Relaxed structures from a DFT study of interstitial H in amorphous In-Ga-Zn oxide (In:Ga:Zn = 1:1:4)

They can include metastable forms and reference structures, such as a clean host or a free molecule. Learned potentials proposed many of the starting structures, and made any amorphous part.

A periodic cell (Ga12HIn12O84Zn48, charge +1), relaxed in HSE06:
157
Lattice="12.4919 0 0 0 12.4919 0 0 0 12.4919" pbc="T T T"
Zn 0.627 7.048 0.044
Ga 2.48 2.039 0.061
O 2.873 4.669 0.122
O 1.93 0.295 0.253
Zn 3.856 6.398 0.326
Zn 5.431 10.849 0.254
O 5.675 0.28 0.414
O 9.59 5.969 0.364
In 7.384 6.325 0.365
O 5.389 7.52 0.372
O 6.408 4.549 0.595
O 11.277 0.897 0.805
O 8.519 2.173 0.949
O 9.602 9.024 0.972
O 8.435 11.79 1.103
Zn 2.75 11.304 1.34
Zn 11.585 9.667 1.364
Zn 0.392 0.239 1.544
O 3.226 2.421 1.744
Ga 7.339 3.358 1.651
O 0.839 10.802 1.814
Zn 4.884 1.22 1.888
Ga 2.995 4.23 1.876
O 0.204 6.727 1.971
In 9.658 0.774 2.056
Zn 10.091 5.282 2.106
Zn 5.557 8.362 2.102
O 5.715 10.276 2.116
O 7.295 7.307 2.227
O 3.706 5.948 2.308
Ga 8.862 8.273 2.469
Zn 7.485 11.057 2.597
O 6.016 2.565 2.679
O 3.6 12.414 2.73
O 8.298 4.461 2.791
O 0.694 1.417 3.135
O 10.7 11.786 3.099
O 1.702 4.407 3.16
In 1.841 6.623 3.175
O 9.687 6.874 3.278
O 11.587 9.153 3.261
Zn 0.136 3.245 3.436
O 2.156 8.679 3.408
Ga 0.804 9.883 3.438
O 11.062 4.307 3.52
Zn 11.54 7.226 3.535
Zn 4.951 11.371 3.612
Zn 2.609 1.355 3.679
O 8.372 9.598 3.664
Zn 7.688 5.98 3.793
O 9.117 1.651 3.89
O 6.679 12.265 3.893
Zn 4.632 6.322 3.984
O 5.066 8.2 4.021
Zn 12.089 0.119 4.118
Zn 9.351 3.508 4.19
Zn 10.186 10.308 4.176
Ga 5.678 3.164 4.376
O 5.804 4.974 4.622
O 3.892 2.774 4.703
Zn 6.82 8.8 4.794
O 0.673 11.03 4.819
Ga 7.731 0.879 4.868
Zn 3.44 8.931 4.859
O 2.839 6.189 5.005
Zn 2.451 4.165 5.061
O 3.967 10.81 5.224
O 7.252 7.015 5.353
O 6.951 2.45 5.508
O 0.51 3.629 5.502
O 11.825 6.986 5.483
O 2.226 0.982 5.673
O 9.35 4.814 5.753
In 11.421 4.931 5.849
O 11.675 0.64 5.896
Zn 2.224 11.553 5.865
O 10.5 9.964 6.089
O 6.758 10.033 6.232
O 8.697 12.485 6.19
Zn 3.863 1.668 6.382
Zn 0.62 1.87 6.358
Zn 5.81 5.765 6.416
O 2.47 8.503 6.472
Ga 11.197 8.31 6.635
Ga 5.259 10.975 6.564
Zn 11.923 11.236 6.678
O 5.287 0.296 6.8
In 8.473 6.417 6.848
Ga 2.805 6.709 6.846
Zn 8.499 10.664 6.837
Ga 10.139 0.871 6.915
Zn 8.109 3.304 6.976
O 2.737 4.593 7.03
O 9.995 2.646 7.221
H 3.503 4.182 7.466
O 4.551 6.707 7.49
O 7.161 4.948 7.581
O 9.814 7.647 7.617
O 1.204 11.234 7.551
O 11.934 4.976 8.01
O 4.439 10.172 8.032
O 4.383 2.467 8.087
Ga 5.883 1.365 8.22
Zn 1.22 4.11 8.209
O 12.231 8.559 8.155
In 1.719 9.273 8.217
O 10.907 12.278 8.224
O 0.518 2.199 8.31
Zn 5.338 8.386 8.297
O 7.536 2.013 8.36
O 7.184 7.588 8.445
Zn 11.222 3.123 8.624
O 1.88 6.915 8.575
O 8.356 10.437 8.747
Zn 0.627 0.222 8.818
Zn 3.89 11.703 8.977
In 12.172 6.723 9.233
In 8.897 8.501 9.442
O 5.6 0.026 9.557
O 2.584 0.398 9.592
Zn 3.093 2.412 9.562
In 7.013 5.766 9.58
O 2.371 4.295 9.747
Zn 9.85 11.626 9.658
In 3.421 6.218 9.867
Zn 7.168 11.428 9.965
O 4.43 8.162 10.059
In 8.433 2.436 10.197
O 8.571 4.551 10.19
O 10.326 7.149 10.234
O 1.563 9.896 10.211
O 10.556 2.716 10.389
O 5.196 5.29 10.413
O 12.411 12.124 10.629
O 8.557 0.262 10.691
O 10.06 10.002 10.78
Zn 12.094 10.089 10.841
Zn 10.149 5.243 11.057
O 12.319 5.718 11.132
O 7.61 7.333 11.054
Zn 1.952 11.73 11.091
Zn 5.225 0.999 11.182
O 6.66 2.336 11.245
Zn 5.977 8.445 11.213
Zn 2.999 8.971 11.252
In 11.775 1.465 11.441
O 3.87 2.341 11.383
Zn 1.298 4.483 11.393
O 6.845 10.205 11.499
Zn 5.356 3.769 11.591
O 2.421 7.171 11.694
O 0.889 2.684 11.919
Zn 10.342 7.766 12.1
O 3.547 10.537 12.234
O 12.11 8.717 12.264
Zn 8.754 10.412 12.256
Zn 7.585 0.756 12.449

A periodic cell (Ga12HIn12O84Zn48, charge +1), relaxed in r2SCAN:
157
Lattice="12.4919 0 0 0 12.4919 0 0 0 12.4919" pbc="T T T"
Zn 0.644 7.014 0.042
Ga 2.548 2.055 0.087
O 2.907 4.666 0.144
Zn 5.46 10.87 0.232
O 1.955 0.309 0.267
O 9.643 5.914 0.272
In 7.467 6.33 0.327
O 5.421 7.503 0.349
O 5.764 0.29 0.437
Zn 3.893 6.386 0.363
O 6.441 4.548 0.462
O 11.327 0.915 0.842
O 9.67 9.015 0.919
O 8.557 2.169 0.964
O 8.512 11.826 1.015
Zn 11.659 9.6 1.368
Zn 2.785 11.327 1.378
Zn 0.437 0.275 1.593
Ga 7.343 3.373 1.574
O 3.28 2.42 1.777
Zn 4.973 1.19 1.938
Ga 3.078 4.244 1.916
O 0.878 10.853 1.904
Zn 10.153 5.267 2.03
O 0.296 6.752 1.963
In 9.691 0.794 2.077
O 7.345 7.362 2.139
Zn 5.572 8.336 2.097
O 5.708 10.271 2.098
O 3.828 5.945 2.348
Ga 8.914 8.306 2.453
Zn 7.476 11.117 2.465
O 6.044 2.61 2.651
O 8.338 4.496 2.659
O 3.634 12.436 2.767
O 9.814 6.881 3.092
O 0.72 1.454 3.191
O 1.755 4.424 3.187
In 1.953 6.666 3.157
O 10.731 11.875 3.206
O 11.598 9.188 3.277
Zn 0.151 3.311 3.462
O 11.029 4.31 3.525
Zn 11.619 7.227 3.496
O 2.161 8.741 3.469
O 8.393 9.714 3.536
Ga 0.797 9.925 3.524
Zn 4.963 11.329 3.627
Zn 2.66 1.439 3.659
Zn 7.642 5.998 3.664
O 6.686 12.319 3.8
O 9.217 1.689 3.99
O 5.107 8.224 4.029
Zn 4.775 6.308 4.148
Zn 12.198 0.108 4.194
Zn 9.246 3.603 4.152
Zn 10.165 10.342 4.159
Ga 5.726 3.263 4.351
O 6.077 5.035 4.509
O 3.927 2.839 4.709
Zn 6.854 8.909 4.704
Ga 7.729 0.877 4.854
H 10.573 1.518 4.934
Zn 3.467 8.871 4.911
O 2.963 6.276 4.975
O 7.794 7.314 5.02
O 0.565 11.029 4.98
Zn 2.467 4.259 5.106
O 3.904 10.801 5.216
O 11.781 6.962 5.441
O 6.904 2.405 5.496
O 0.472 3.737 5.492
O 11.264 1.211 5.612
O 2.142 1.035 5.682
O 9.213 4.613 5.879
In 11.299 4.964 5.866
Zn 2.221 11.597 5.912
O 10.33 9.873 6.064
O 6.714 10.127 6.155
O 8.656 12.483 6.213
Zn 0.577 2.002 6.31
Zn 3.789 1.789 6.384
O 2.52 8.429 6.531
Ga 10.945 8.159 6.579
Ga 5.171 10.943 6.582
In 7.974 6.343 6.734
Zn 8.478 10.614 6.781
O 4.999 0.262 6.913
Ga 2.796 6.617 6.876
Zn 11.922 10.779 6.885
Zn 8.003 3.293 6.979
O 2.785 4.68 7.007
Ga 10.037 0.852 7.061
O 6.837 4.809 7.631
O 9.662 7.322 7.554
O 1.242 11.206 7.586
O 9.816 2.495 7.786
Zn 4.827 4.576 7.869
O 4.377 6.58 7.869
O 11.956 4.973 7.997
O 12.077 8.702 7.995
O 11.027 12.15 8.048
O 4.415 2.594 8.112
Zn 1.303 4.17 8.113
O 4.4 10.109 8.055
Ga 5.786 1.289 8.254
O 7.414 1.933 8.275
O 0.518 2.196 8.254
In 1.696 9.206 8.252
O 7.088 7.577 8.377
Zn 5.245 8.319 8.356
Zn 11.325 3.217 8.725
O 1.715 7.007 8.689
O 8.413 10.401 8.705
Zn 0.674 0.244 8.776
Zn 3.856 11.664 8.978
In 12.124 6.749 9.208
In 8.903 8.425 9.333
O 2.603 0.441 9.574
Zn 3.035 2.451 9.599
In 7.042 5.765 9.591
Zn 9.977 11.584 9.598
O 5.594 12.44 9.593
O 2.337 4.314 9.754
In 3.369 6.28 9.908
Zn 7.255 11.433 9.931
In 8.531 2.432 9.977
O 8.614 4.55 10.1
O 5.143 5.061 10.107
O 10.336 7.161 10.214
O 4.426 8.201 10.165
O 1.559 9.931 10.244
O 8.699 0.29 10.544
O 10.649 2.927 10.541
O 12.395 12.181 10.573
O 10.137 10.017 10.745
Zn 12.121 10.097 10.856
Zn 10.249 5.057 11.05
O 7.6 7.348 10.989
Zn 1.951 11.773 11.093
Zn 5.277 0.966 11.204
O 6.768 2.277 11.158
O 12.316 5.712 11.153
Zn 6.004 8.511 11.243
Zn 2.988 9.002 11.325
O 3.928 2.324 11.372
Zn 1.304 4.506 11.425
In 11.807 1.506 11.474
Zn 5.44 3.716 11.486
O 6.912 10.242 11.495
O 2.444 7.188 11.752
O 0.964 2.689 11.916
Zn 10.396 7.715 12.079
Zn 8.849 10.4 12.223
Zn 7.694 0.798 12.344
O 12.169 8.705 12.255
O 3.565 10.58 12.253

A periodic cell (Ga12HIn12O84Zn48, charge +1), relaxed in HSE06:
157
Lattice="12.4919 0 0 0 12.4919 0 0 0 12.4919" pbc="T T T"
Zn 0.65 7.021 0.045
Ga 2.545 2.071 0.084
O 2.883 4.676 0.155
Zn 5.454 10.876 0.234
O 1.958 0.325 0.268
O 9.627 5.916 0.268
In 7.458 6.328 0.327
O 5.763 0.295 0.426
Zn 3.878 6.398 0.372
O 5.42 7.499 0.358
O 6.461 4.545 0.464
O 11.323 0.922 0.837
O 9.661 9.01 0.916
O 8.556 2.159 0.98
O 8.515 11.823 1.028
Zn 11.65 9.592 1.369
Zn 2.778 11.338 1.373
Zn 0.438 0.29 1.586
Ga 7.349 3.368 1.581
O 3.275 2.437 1.769
Zn 4.963 1.203 1.919
Ga 3.059 4.254 1.917
O 0.878 10.861 1.907
Zn 10.134 5.263 2.031
O 0.323 6.764 1.979
In 9.697 0.786 2.073
O 7.346 7.35 2.134
Zn 5.58 8.342 2.103
O 5.706 10.276 2.097
O 3.809 5.952 2.35
Ga 8.91 8.294 2.443
Zn 7.476 11.11 2.477
O 6.045 2.608 2.646
O 8.34 4.483 2.67
O 3.639 12.447 2.762
O 9.819 6.883 3.08
O 0.72 1.458 3.192
O 1.759 4.434 3.201
In 1.963 6.677 3.169
O 10.729 11.876 3.204
O 11.605 9.186 3.274
Zn 0.157 3.322 3.467
O 11.033 4.312 3.522
Zn 11.615 7.226 3.496
O 2.152 8.744 3.491
O 8.4 9.696 3.528
Ga 0.795 9.93 3.519
Zn 4.967 11.347 3.627
Zn 2.659 1.441 3.659
Zn 7.625 5.985 3.659
O 6.698 12.316 3.811
O 9.23 1.677 3.987
O 5.108 8.223 4.035
Zn 10.169 10.331 4.147
Zn 12.196 0.109 4.185
Zn 9.266 3.594 4.153
Zn 4.762 6.312 4.153
Ga 5.726 3.256 4.342
O 6.056 5.027 4.484
O 3.931 2.838 4.712
Zn 6.865 8.89 4.711
Ga 7.741 0.88 4.85
H 10.574 1.499 4.936
Zn 3.466 8.879 4.921
O 2.954 6.291 4.984
O 7.783 7.286 5.026
O 0.567 11.033 4.971
Zn 2.467 4.268 5.112
O 3.915 10.807 5.223
O 11.767 6.955 5.445
O 6.917 2.41 5.48
O 0.461 3.742 5.501
O 11.263 1.2 5.611
O 2.145 1.033 5.688
O 9.231 4.617 5.881
In 11.301 4.966 5.871
Zn 2.218 11.594 5.914
O 10.343 9.868 6.061
O 6.729 10.136 6.136
O 8.654 -0.001 6.219
Zn 0.576 2.004 6.307
Zn 3.801 1.778 6.377
Ga 10.944 8.155 6.582
O 2.544 8.434 6.565
Ga 5.192 10.948 6.574
In 7.986 6.338 6.737
Zn 8.482 10.621 6.787
O 5.019 0.265 6.911
Ga 2.796 6.62 6.889
Zn 11.914 10.803 6.864
Zn 8.006 3.298 6.978
O 2.776 4.691 7.006
Ga 10.038 0.852 7.059
O 9.645 7.338 7.544
O 6.844 4.821 7.626
O 1.23 11.19 7.584
O 9.816 2.49 7.771
Zn 4.832 4.578 7.876
O 4.373 6.572 7.88
O 11.947 4.973 8.004
O 12.07 8.66 8.006
O 11.01 12.145 8.047
O 4.421 2.592 8.109
Zn 1.298 4.179 8.115
O 4.459 10.121 8.056
Ga 5.794 1.294 8.25
In 1.653 9.19 8.25
O 7.412 1.953 8.284
O 0.52 2.194 8.251
O 7.094 7.561 8.386
Zn 5.244 8.311 8.359
Zn 11.319 3.202 8.721
O 1.709 7 8.695
O 8.409 10.38 8.71
Zn 0.688 0.238 8.784
Zn 3.882 11.662 8.976
In 12.122 6.733 9.215
In 8.899 8.411 9.319
O 2.615 0.428 9.572
Zn 3.048 2.453 9.598
In 7.046 5.758 9.586
Zn 9.96 11.579 9.599
O 5.604 12.458 9.591
O 2.342 4.322 9.75
In 3.369 6.284 9.903
Zn 7.247 11.421 9.937
In 8.525 2.428 9.98
O 8.608 4.54 10.087
O 5.15 5.074 10.111
O 10.332 7.165 10.199
O 4.427 8.194 10.165
O 1.552 9.928 10.23
O 8.682 0.288 10.541
O 10.637 2.899 10.535
O 12.403 12.197 10.58
O 10.139 10.023 10.751
Zn 12.119 10.097 10.858
O 7.597 7.324 10.991
Zn 10.226 5.065 11.05
Zn 1.953 11.782 11.095
Zn 5.284 0.987 11.2
O 6.778 2.285 11.163
O 12.31 5.718 11.152
Zn 6.008 8.491 11.247
Zn 2.987 9.006 11.304
O 3.926 2.335 11.374
Zn 1.3 4.504 11.414
In 11.808 1.51 11.479
Zn 5.455 3.724 11.482
O 6.902 10.233 11.497
O 2.449 7.188 11.742
O 0.958 2.688 11.911
Zn 10.386 7.719 12.065
Zn 8.841 10.399 12.226
O 3.556 10.584 12.248
O 12.162 8.702 12.258
Zn 7.698 0.797 12.354

A periodic cell (Ga12HIn12O84Zn48, charge +1), relaxed in r2SCAN:
157
Lattice="12.4919 0 0 0 12.4919 0 0 0 12.4919" pbc="T T T"
O 0.847 2.966 0.142
O 3.268 4.673 0.102
O 9.545 5.992 0.161
O 1.721 0.313 0.319
Ga 2.466 1.977 0.31
In 7.41 6.413 0.338
Zn 5.406 10.861 0.279
Zn 3.963 6.503 0.395
O 5.447 7.649 0.385
O 5.696 0.3 0.476
O 6.368 4.642 0.461
O 8.438 2.204 0.815
O 11.351 1.051 0.943
O 9.702 8.985 0.954
O 8.521 11.836 1.124
Zn 2.719 11.414 1.381
Ga 7.292 3.442 1.528
Zn 11.822 8.992 1.458
Zn 12.362 12.092 1.466
Zn 10.113 5.266 1.817
O 0.916 10.579 1.757
O 3.326 2.45 1.886
Ga 3.257 4.299 1.925
O 0.277 7.037 1.948
In 9.626 0.929 2.063
Zn 5.054 1.179 2.072
Zn 0.224 3.402 2.131
O 5.695 10.299 2.147
O 7.359 7.397 2.183
Zn 5.597 8.36 2.199
O 3.893 6.028 2.385
Ga 8.947 8.298 2.501
O 8.323 4.527 2.6
Zn 7.463 11.129 2.568
O 6.022 2.716 2.675
O 11.051 3.954 2.79
O 3.582 12.469 2.791
O 1.707 4.52 2.937
O 9.893 6.833 2.999
O 10.893 11.937 3.043
In 1.959 6.704 3.119
O 11.669 9.143 3.405
O 0.737 1.872 3.453
O 2.266 8.746 3.508
Ga 0.882 9.907 3.514
O 8.497 9.762 3.552
Zn 4.907 11.33 3.648
Zn 7.703 5.978 3.684
Zn 11.59 7.162 3.701
Zn 2.741 1.522 3.759
O 6.596 12.424 3.774
O 9.063 1.731 3.874
Zn 9.476 3.604 3.956
Zn 12.194 0.32 4.135
O 5.146 8.252 4.138
Zn 10.282 10.421 4.098
H 0.523 2.533 4.177
Zn 4.741 6.344 4.249
Ga 5.76 3.361 4.397
O 6.11 5.129 4.588
O 3.939 2.978 4.74
Zn 6.922 8.938 4.754
O 0.767 11.21 4.751
Ga 7.686 0.944 4.854
O 2.88 6.23 4.976
O 7.916 7.371 4.964
Zn 3.507 8.93 5.001
Zn 2.295 4.263 5.104
O 3.976 10.852 5.298
O 0.418 3.633 5.524
O 6.863 2.444 5.576
O 9.233 4.702 5.633
O 11.754 6.847 5.587
O 2.314 1.106 5.768
O 11.735 0.689 5.941
Zn 2.263 11.668 5.921
O 8.744 0.085 6.143
In 11.266 4.793 6.139
O 10.466 9.977 6.058
O 6.859 10.266 6.085
Zn 3.966 1.867 6.413
Zn 0.675 1.938 6.484
Ga 10.981 8.217 6.623
O 2.524 8.439 6.58
Ga 5.322 11.046 6.591
In 7.947 6.388 6.684
Zn 11.887 11.239 6.658
Zn 8.597 10.735 6.804
O 5.213 0.364 6.938
Ga 10.167 0.972 6.917
Zn 8.13 3.338 6.935
Ga 2.755 6.602 6.894
O 2.718 4.677 7.041
O 10.131 2.766 7.269
O 9.59 7.436 7.498
O 1.157 11.227 7.535
O 6.924 4.817 7.628
O 4.382 6.581 7.823
Zn 4.871 4.611 7.902
O 12.047 8.577 8.115
O 4.599 10.18 8.059
O 4.541 2.638 8.18
Zn 1.309 4.162 8.219
O 11.951 4.923 8.163
In 1.565 9.235 8.228
O 10.893 12.332 8.231
Ga 5.984 1.387 8.316
O 7.676 1.975 8.34
Zn 5.225 8.328 8.338
O 0.59 2.205 8.449
O 7.055 7.568 8.359
O 1.74 6.995 8.717
O 8.372 10.436 8.722
Zn 0.595 0.2 8.83
Zn 11.285 3.098 8.793
Zn 3.941 11.694 8.957
In 12.159 6.735 9.272
In 8.871 8.44 9.285
O 2.609 0.381 9.533
O 5.623 0.045 9.629
Zn 3.045 2.379 9.568
In 7.068 5.755 9.601
Zn 9.859 11.662 9.671
O 2.366 4.269 9.849
In 3.387 6.314 9.904
Zn 7.186 11.41 9.972
O 8.642 4.53 10.112
O 5.136 5.117 10.085
O 10.299 7.123 10.162
O 4.4 8.252 10.162
O 1.51 9.952 10.232
In 8.405 2.459 10.277
O 10.639 2.834 10.586
O 8.546 0.307 10.697
O 12.43 12.253 10.689
O 10.107 10.074 10.792
Zn 12.087 10.123 10.869
Zn 10.256 5.113 11.012
O 7.571 7.388 10.961
O 6.491 2.446 11.115
Zn 1.991 11.793 11.107
O 12.358 5.615 11.181
Zn 5.994 8.568 11.213
Zn 5.175 1.027 11.253
Zn 2.943 9.036 11.306
O 3.682 2.228 11.447
Zn 1.469 4.499 11.538
In 11.942 1.597 11.591
Zn 5.129 3.839 11.595
O 6.899 10.277 11.57
O 2.466 7.185 11.779
Zn 10.28 7.782 11.984
O 12.133 8.599 12.117
O 3.508 10.652 12.236
Zn 8.87 10.414 12.32
Zn 7.573 0.679 12.434
Zn 0.639 6.96 12.459

A periodic cell (Ga12HIn12O84Zn48, charge +1), relaxed in HSE06:
157
Lattice="12.4919 0 0 0 12.4919 0 0 0 12.4919" pbc="T T T"
O 0.839 2.958 0.118
O 3.256 4.68 0.098
O 9.532 6.001 0.158
O 1.73 0.318 0.328
Ga 2.457 1.985 0.295
In 7.404 6.412 0.337
Zn 5.411 10.869 0.285
Zn 3.957 6.511 0.395
O 5.453 7.642 0.391
O 5.7 0.306 0.46
O 6.382 4.642 0.47
O 8.444 2.201 0.839
O 11.339 1.046 0.933
O 9.698 8.981 0.958
O 8.523 11.84 1.136
Zn 2.717 11.413 1.377
Ga 7.297 3.439 1.536
Zn 11.819 8.984 1.461
Zn 12.368 12.103 1.465
Zn 10.089 5.271 1.823
O 0.916 10.582 1.76
O 3.312 2.466 1.87
Ga 3.232 4.31 1.911
Zn 5.022 1.203 2.026
O 0.296 7.04 1.955
In 9.63 0.925 2.064
Zn 0.223 3.406 2.142
O 7.362 7.389 2.176
Zn 5.606 8.37 2.2
O 5.697 10.305 2.151
O 3.87 6.032 2.376
Ga 8.944 8.288 2.497
O 8.319 4.518 2.614
Zn 7.469 11.124 2.58
O 6.025 2.699 2.668
O 11.043 3.952 2.77
O 3.589 12.482 2.784
O 1.702 4.529 2.937
O 9.896 6.838 2.998
O 10.902 11.942 3.04
In 1.965 6.712 3.12
O 11.674 9.145 3.405
O 0.732 1.874 3.463
O 2.252 8.745 3.52
Ga 0.879 9.911 3.509
O 8.503 9.744 3.552
Zn 4.917 11.36 3.649
Zn 7.671 5.968 3.679
Zn 11.586 7.172 3.699
Zn 2.736 1.523 3.758
O 6.622 12.397 3.811
O 9.078 1.718 3.875
Zn 9.489 3.597 3.954
O 5.146 8.246 4.139
Zn 10.286 10.415 4.092
Zn 12.187 0.317 4.154
H 0.523 2.532 4.181
Zn 4.728 6.343 4.242
Ga 5.756 3.342 4.384
O 6.082 5.109 4.559
O 3.938 2.967 4.735
O 0.77 11.209 4.743
Zn 6.926 8.922 4.766
Ga 7.704 0.942 4.858
O 2.87 6.239 4.973
O 7.893 7.341 4.974
Zn 3.503 8.933 4.999
Zn 2.29 4.272 5.102
O 3.98 10.852 5.294
O 0.405 3.644 5.526
O 6.869 2.44 5.562
O 9.267 4.696 5.646
O 11.748 6.855 5.588
O 2.308 1.104 5.77
Zn 2.256 11.666 5.918
O 11.73 0.685 5.957
In 11.282 4.817 6.144
O 10.476 9.974 6.061
O 6.857 10.248 6.101
O 8.744 0.086 6.159
Zn 3.963 1.859 6.406
Zn 0.667 1.944 6.477
Ga 10.985 8.221 6.626
O 2.536 8.436 6.597
Ga 5.321 11.036 6.585
In 7.973 6.38 6.691
Zn 11.882 11.242 6.68
Zn 8.591 10.735 6.816
O 5.2 0.35 6.946
Ga 10.167 0.962 6.933
Zn 8.131 3.333 6.936
Ga 2.757 6.602 6.896
O 2.703 4.689 7.03
O 10.115 2.744 7.29
O 9.586 7.451 7.491
O 1.159 11.215 7.539
O 6.938 4.827 7.623
O 4.378 6.571 7.829
Zn 4.884 4.612 7.907
O 12.055 8.557 8.114
O 4.608 10.177 8.055
O 4.542 2.637 8.17
Zn 1.306 4.174 8.218
O 11.944 4.934 8.163
In 1.556 9.227 8.224
O 10.889 12.318 8.236
Ga 5.976 1.382 8.305
O 7.655 1.982 8.345
Zn 5.227 8.32 8.338
O 0.597 2.212 8.44
O 7.064 7.552 8.363
O 1.738 6.994 8.724
O 8.377 10.415 8.738
Zn 0.617 0.203 8.838
Zn 11.29 3.093 8.786
Zn 3.963 11.701 8.95
In 12.164 6.732 9.277
In 8.862 8.426 9.274
O 2.621 0.377 9.537
O 5.633 0.054 9.627
Zn 3.051 2.382 9.566
In 7.068 5.753 9.596
Zn 9.853 11.659 9.68
O 2.373 4.277 9.839
In 3.388 6.318 9.896
Zn 7.189 11.408 9.985
O 8.629 4.526 10.103
O 5.141 5.128 10.084
O 10.3 7.135 10.149
O 4.41 8.242 10.159
O 1.511 9.951 10.218
In 8.397 2.46 10.26
O 10.627 2.819 10.574
O 8.54 0.316 10.693
O 12.443 12.28 10.696
O 10.12 10.091 10.812
Zn 12.094 10.122 10.872
Zn 10.228 5.135 11.006
O 7.571 7.368 10.96
O 6.51 2.453 11.134
Zn 1.994 11.801 11.111
Zn 5.186 1.046 11.245
O 12.361 5.632 11.175
Zn 6.003 8.553 11.219
Zn 2.951 9.041 11.285
O 3.683 2.234 11.445
Zn 1.464 4.497 11.521
In 11.918 1.604 11.594
Zn 5.145 3.849 11.593
O 6.896 10.27 11.573
O 2.476 7.187 11.766
Zn 10.278 7.79 11.977
O 12.13 8.599 12.121
O 3.511 10.653 12.234
Zn 8.871 10.416 12.331
Zn 7.585 0.691 12.443
Zn 0.651 6.976 12.455

A periodic cell (Ga12HIn12O84Zn48, charge -1), relaxed in r2SCAN:
157
Lattice="12.4919 0 0 0 12.4919 0 0 0 12.4919" pbc="T T T"
Ga 2.481 2.094 0.083
Zn 0.623 7.029 0.123
O 1.962 0.322 0.233
O 2.775 4.65 0.227
O 9.549 6.029 0.196
Zn 5.423 10.836 0.248
In 7.393 6.333 0.314
O 5.655 0.27 0.418
Zn 3.846 6.35 0.385
O 5.381 7.483 0.359
O 6.403 4.536 0.49
O 11.284 0.676 0.74
O 8.55 2.179 0.794
O 9.664 9.074 0.959
O 8.445 11.841 1.086
Zn 2.769 11.322 1.332
Zn 11.61 9.688 1.37
Ga 7.371 3.349 1.548
Zn 0.435 0.239 1.564
O 3.265 2.415 1.752
Zn 10.155 5.189 1.809
O 0.866 10.792 1.801
Zn 4.916 1.186 1.948
In 9.697 0.869 2.032
Ga 3.045 4.217 1.996
O 0.352 6.7 2.046
O 7.359 7.366 2.127
Zn 5.589 8.325 2.103
O 5.719 10.255 2.095
O 3.849 5.898 2.365
Ga 8.948 8.256 2.462
Zn 7.485 11.092 2.549
O 6.108 2.524 2.621
O 8.361 4.473 2.598
O 10.969 3.776 2.725
O 3.602 12.39 2.744
O 9.872 6.787 2.997
O 0.77 1.406 3.116
O 10.721 11.857 3.118
In 2.013 6.657 3.229
O 11.631 9.166 3.284
Zn 0.149 3.299 3.395
O 1.815 4.393 3.386
O 2.23 8.74 3.428
Zn 11.623 7.211 3.542
Ga 0.848 9.91 3.455
O 8.448 9.674 3.554
Zn 4.92 11.281 3.61
Zn 2.649 1.391 3.692
Zn 7.763 5.927 3.655
O 9.026 1.697 3.84
O 6.63 12.242 3.877
Zn 9.51 3.557 4.027
O 5.139 8.257 4.037
Zn 12.116 0.19 4.123
Zn 4.899 6.328 4.149
Zn 10.211 10.358 4.149
Ga 5.774 3.221 4.306
O 6.143 4.99 4.443
O 3.982 2.704 4.55
Zn 6.89 8.922 4.696
Ga 7.701 0.873 4.83
O 0.695 11.073 4.827
Zn 3.468 8.85 4.946
O 3.131 6.392 4.997
O 7.785 7.296 4.961
Zn 2.725 4.327 5.185
O 3.925 10.79 5.239
O 12.288 3.416 5.325
O 11.697 6.974 5.502
O 6.847 2.362 5.559
O 9.247 4.713 5.688
O 2.226 1.104 5.752
O 11.665 0.578 5.926
Zn 2.229 11.651 5.879
O 10.397 9.963 6.08
O 8.682 0.003 6.163
In 11.315 4.989 6.165
O 6.777 10.109 6.167
Zn 0.541 1.96 6.305
H 4.102 4.233 6.272
Zn 3.924 1.828 6.356
O 2.408 8.48 6.537
O 1.617 5.083 6.638
Ga 10.955 8.251 6.636
Ga 5.239 10.95 6.558
In 8.013 6.347 6.679
Zn 11.895 11.184 6.664
Zn 8.521 10.664 6.803
O 5.089 0.264 6.935
Ga 10.124 0.869 6.917
Zn 8.102 3.259 6.897
Ga 2.566 6.664 6.874
O 9.951 2.617 7.343
Zn 5.021 4.606 7.522
O 9.584 7.434 7.529
O 1.184 11.252 7.546
O 6.962 4.786 7.626
O 4.195 6.456 7.829
O 4.455 10.11 8.022
O 12.016 8.631 8.121
O 4.498 2.583 8.153
Zn 1.158 4.164 8.217
In 1.56 9.27 8.246
O 10.881 12.251 8.223
Ga 5.889 1.311 8.276
O 7.551 1.933 8.322
O 0.507 2.229 8.295
O 11.742 4.972 8.252
O 6.986 7.515 8.321
Zn 5.147 8.259 8.305
Zn 11.204 3.084 8.71
O 8.33 10.379 8.723
Zn 0.614 0.254 8.768
O 1.687 7.092 8.796
Zn 3.862 11.693 8.874
In 12.125 6.798 9.307
In 8.803 8.412 9.325
O 2.605 0.435 9.527
Zn 3.058 2.445 9.535
In 7.006 5.741 9.587
Zn 9.846 11.583 9.644
O 5.572 12.453 9.593
O 2.317 4.314 9.729
In 3.351 6.26 9.887
Zn 7.158 11.38 9.962
O 4.38 8.192 10.128
In 8.432 2.401 10.169
O 8.566 4.525 10.164
O 10.267 7.183 10.213
O 1.528 9.938 10.249
O 5.137 5.165 10.26
O 10.537 2.741 10.477
O 12.45 12.153 10.582
O 8.544 0.221 10.657
O 10.087 10.029 10.802
Zn 12.087 10.138 10.883
Zn 10.176 5.203 10.986
O 7.539 7.358 10.95
Zn 1.973 11.778 11.056
Zn 5.148 0.956 11.192
O 6.615 2.276 11.165
O 12.258 5.727 11.221
Zn 5.932 8.49 11.231
Zn 2.929 8.974 11.293
O 3.846 2.361 11.357
Zn 1.251 4.511 11.427
In 11.78 1.448 11.454
Zn 5.356 3.733 11.531
O 6.866 10.201 11.526
O 2.416 7.167 11.782
O 0.88 2.693 11.909
Zn 10.339 7.824 12.056
O 3.544 10.548 12.223
O 12.141 8.707 12.27
Zn 8.807 10.458 12.267
Zn 7.56 0.733 12.409
